Relaxed crystal structures

Cs2KScBr6 (Fm-3m), relaxed in r2SCAN+rVV10:
{"group": "Fm-3m", "cell": {"a": 11.372}, "sites": [["Cs", "8c", 0.25, 0.25, 0.25], ["K", "4b", 0.5, 0.5, 0.5], ["Sc", "4a", 0, 0, 0], ["Br", "24e", 0.2314, 0, 0]]}

Cs4KBr5 (I-4m2), relaxed in r2SCAN+rVV10:
{"group": "I-4m2", "cell": {"a": 4.309, "c": 42.725}, "sites": [["K", "2c", 0, 0.5, 0.25], ["Cs", "4e", 0, 0, 0.4505], ["Cs", "4e", 0, 0, 0.3514], ["Br", "2a", 0, 0, 0], ["Br", "4e", 0, 0, 0.0991], ["Br", "4e", 0, 0, 0.1969]]}

Cs2KLiBr4 (I-42m), relaxed in r2SCAN+rVV10:
{"group": "I-42m", "cell": {"a": 8.377, "c": 8.006}, "sites": [["Li", "2a", 0, 0, 0], ["K", "2b", 0, 0, 0.5], ["Cs", "4c", 0, 0.5, 0], ["Br", "8i", 0.1745, 0.1745, 0.2022]]}

Cs2KLiBr4 (P21212), relaxed in r2SCAN+rVV10:
{"group": "P2_12_12", "cell": {"a": 8.184, "b": 8.025, "c": 8.658}, "sites": [["Li", "2a", 0, 0, 0.2245], ["Cs", "2a", 0, 0, 0.7334], ["K", "2b", 0, 0.5, 0.1479], ["Cs", "2b", 0, 0.5, 0.6788], ["Br", "4c", 0.1403, 0.2247, 0.3918], ["Br", "4c", 0.7927, 0.1714, 0.0666]]}

KCaBr3 (Cmcm), relaxed in r2SCAN+rVV10:
{"group": "Cmcm", "cell": {"a": 4.225, "b": 13.903, "c": 10.687}, "sites": [["Ca", "4a", 0, 0, 0], ["K", "4c", 0, 0.2522, 0.25], ["Br", "4c", 0, 0.9289, 0.25], ["Br", "8f", 0, 0.6366, 0.0562]]}

KNaCaBr4 (Imma), relaxed in r2SCAN+rVV10:
{"group": "Imma", "cell": {"a": 8.32, "b": 8.515, "c": 13.812}, "sites": [["Ca", "4a", 0, 0, 0], ["Na", "4d", 0.25, 0.25, 0.75], ["K", "4e", 0, 0.25, 0.3605], ["Br", "8h", 0, 0.9869, 0.2083], ["Br", "8i", 0.2369, 0.25, 0.9795]]}

Cs2KLiBr4 (P42/mcm), relaxed in r2SCAN+rVV10:
{"group": "P4_2/mcm", "cell": {"a": 6.208, "c": 15.331}, "sites": [["K", "2b", 0, 0, 0.25], ["Li", "2d", 0.5, 0.5, 0.25], ["Cs", "4j", 0.2394, 0.2394, 0.5], ["Br", "8o", 0.2834, 0.2834, 0.1331]]}

KCu4Br5 (I-4), relaxed in r2SCAN+rVV10:
{"group": "I-4", "cell": {"a": 9.085, "c": 6.144}, "sites": [["K", "2a", 0, 0, 0], ["Cu", "8g", 0.4004, 0.1834, 1.0024], ["Br", "2c", 0, 0.5, 0.25], ["Br", "8g", 0.2393, 0.1274, 0.3132]]}

KCu4Br5 (I-4), relaxed in HSE06:
{"group": "I-4", "cell": {"a": 9.321, "c": 6.202}, "sites": [["K", "2a", 0, 0, 0], ["Cu", "8g", 0.4029, 0.1874, 0.0018], ["Br", "2c", 0, 0.5, 0.25], ["Br", "8g", 0.2372, 0.1265, 0.3089]]}

KLi4Br5 (I-4), relaxed in r2SCAN+rVV10:
{"group": "I-4", "cell": {"a": 9.359, "c": 6.336}, "sites": [["K", "2a", 0, 0, 0], ["Li", "8g", 0.405, 0.1867, 0.0088], ["Br", "2c", 0, 0.5, 0.25], ["Br", "8g", 0.2319, 0.1269, 0.3059]]}

KLi4Br5 (P21), relaxed in r2SCAN+rVV10:
{"group": "P2_1", "cell": {"a": 7.375, "b": 6.859, "c": 11.533, "beta": 108.91}, "sites": [["K", "2a", 0.7119, 0.992, 0.7865], ["Li", "2a", 0.9183, 0.0072, 0.2185], ["Li", "2a", 0.1243, -0.0115, 0.5823], ["Li", "2a", 0.336, 0.0082, 0.9945], ["Li", "2a", 0.5268, -0.0041, 0.3874], ["Br", "2a", 0.7535, 0.4659, 0.8111], ["Br", "2a", 0.8668, 0.3703, 0.21], ["Br", "2a", 0.1487, 0.3576, 0.5962], ["Br", "2a", 0.3366, 0.3679, 0.9603], ["Br", "2a", 0.5931, 0.3379, 0.458]]}

KLi4Br5 (Cc), relaxed in r2SCAN+rVV10:
{"group": "Cc", "cell": {"a": 14.051, "b": 7.445, "c": 11.269, "beta": 110.13}, "sites": [["K", "4a", 0.994, 0.8128, 0.003], ["Li", "4a", 0.2074, 0.8239, 0.3914], ["Li", "4a", 0.4018, 0.8516, 0.7888], ["Li", "4a", 0.6257, 0.8305, 0.1881], ["Li", "4a", 0.806, 0.816, 0.5656], ["Br", "4a", 0.17, 0.8468, 0.8908], ["Br", "4a", 0.3249, 0.8412, 0.266], ["Br", "4a", 0.5722, 0.8813, 0.7625], ["Br", "4a", 0.7816, 0.8429, 0.1066], ["Br", "4a", 0.9642, 0.7672, 0.5135]]}

KLi3Br4 (Pmn21), relaxed in r2SCAN+rVV10:
{"group": "Pmn2_1", "cell": {"a": 9.692, "b": 6.735, "c": 6.858}, "sites": [["K", "2a", 0, 0.7658, 0], ["Li", "4b", 0.2526, 0.3205, -0.0006], ["Li", "2a", 0.5, 0.8039, 0.0197], ["Br", "4b", 0.2952, 0.6576, 0.857], ["Br", "2a", 0, 0.2424, 0.8816], ["Br", "2a", 0.5, 0.1718, 0.971]]}

KAg4Br5 (C2221), relaxed in r2SCAN+rVV10:
{"group": "C222_1", "cell": {"a": 7.18, "b": 20.252, "c": 7.003}, "sites": [["K", "4b", 0, 0.112, 0.25], ["Ag", "4b", 0, 0.2988, 0.25], ["Ag", "4b", 0, 0.5045, 0.25], ["Ag", "4b", 0, 0.6908, 0.25], ["Ag", "4b", 0, 0.9026, 0.25], ["Br", "4a", 0.1725, 0, 0], ["Br", "8c", 0.1536, 0.4022, 0.0128], ["Br", "8c", 0.1806, 0.2071, 0.9557]]}

KLi4Br5 (P21), relaxed in r2SCAN+rVV10:
{"group": "P2_1", "cell": {"a": 7.298, "b": 7.38, "c": 10.567, "beta": 110.55}, "sites": [["K", "2a", 0.8502, 0.985, 0.8795], ["Li", "2a", 0.9536, -0.0802, 0.2565], ["Li", "2a", 0.1744, 0.7789, 0.6167], ["Li", "2a", 0.4162, -0.0796, 1.0342], ["Li", "2a", 0.5508, 0.7864, 0.4283], ["Br", "2a", 0.7233, 0.4043, 0.779], ["Br", "2a", 0.8202, 0.2177, 0.148], ["Br", "2a", 0.1229, 0.4492, 0.5303], ["Br", "2a", 0.2838, 0.2181, 0.9153], ["Br", "2a", 0.5361, 0.4436, 0.3872]]}

Cs4KBr5 (Amm2), relaxed in r2SCAN+rVV10:
{"group": "Amm2", "cell": {"a": 4.239, "b": 4.262, "c": 42.166}, "sites": [["Cs", "2a", 0, 0, 0], ["Cs", "2a", 0, 0, 0.1012], ["Cs", "2a", 0, 0, 0.2025], ["Cs", "2a", 0, 0, 0.3038], ["K", "2a", 0, 0, 0.3965], ["Br", "2b", 0.5, 0, 0.4519], ["Br", "2b", 0.5, 0, 0.5522], ["Br", "2b", 0.5, 0, 0.6534], ["Br", "2b", 0.5, 0, 0.7547], ["Br", "2b", 0.5, 0, 0.8571]]}

KLi3CuBr5 (P21), relaxed in r2SCAN+rVV10:
{"group": "P2_1", "cell": {"a": 7.3, "b": 6.868, "c": 11.459, "beta": 110.03}, "sites": [["K", "2a", 0.7218, 0.992, 0.8261], ["Li", "2a", 0.9138, -0.0025, 0.2233], ["Li", "2a", 0.1335, 0.9974, 0.5919], ["Cu", "2a", 0.3238, -0.0125, 0.9968], ["Li", "2a", 0.5254, 1.0074, 0.3922], ["Br", "2a", 0.763, 0.4608, 0.8153], ["Br", "2a", 0.8747, 0.3592, 0.2051], ["Br", "2a", 0.1445, 0.3655, 0.5878], ["Br", "2a", 0.3569, 0.3274, 0.9414], ["Br", "2a", 0.5691, 0.3629, 0.4377]]}

KLi4Br5 (R-3m), relaxed in r2SCAN+rVV10:
{"group": "R-3m", "cell": {"a": 3.964, "c": 50.046}, "sites": [["K", "3a", 0, 0, 0], ["Li", "6c", 0, 0, 0.1976], ["Li", "6c", 0, 0, 0.4072], ["Br", "6c", 0, 0, 0.1049], ["Br", "6c", 0, 0, 0.2897], ["Br", "3b", 0, 0, 0.5]]}

KLi4Br5 (Cmc21), relaxed in r2SCAN+rVV10:
{"group": "Cmc2_1", "cell": {"a": 22.589, "b": 7.27, "c": 6.728}, "sites": [["K", "4a", 0, 0.2083, 0.95], ["Li", "8b", 0.1116, 0.6651, -0.0217], ["Li", "8b", 0.2115, 0.1693, -0.0244], ["Br", "4a", 0, 0.2425, 0.4348], ["Br", "8b", 0.1258, 0.651, 0.3454], ["Br", "8b", 0.1993, 0.1553, 0.3489]]}
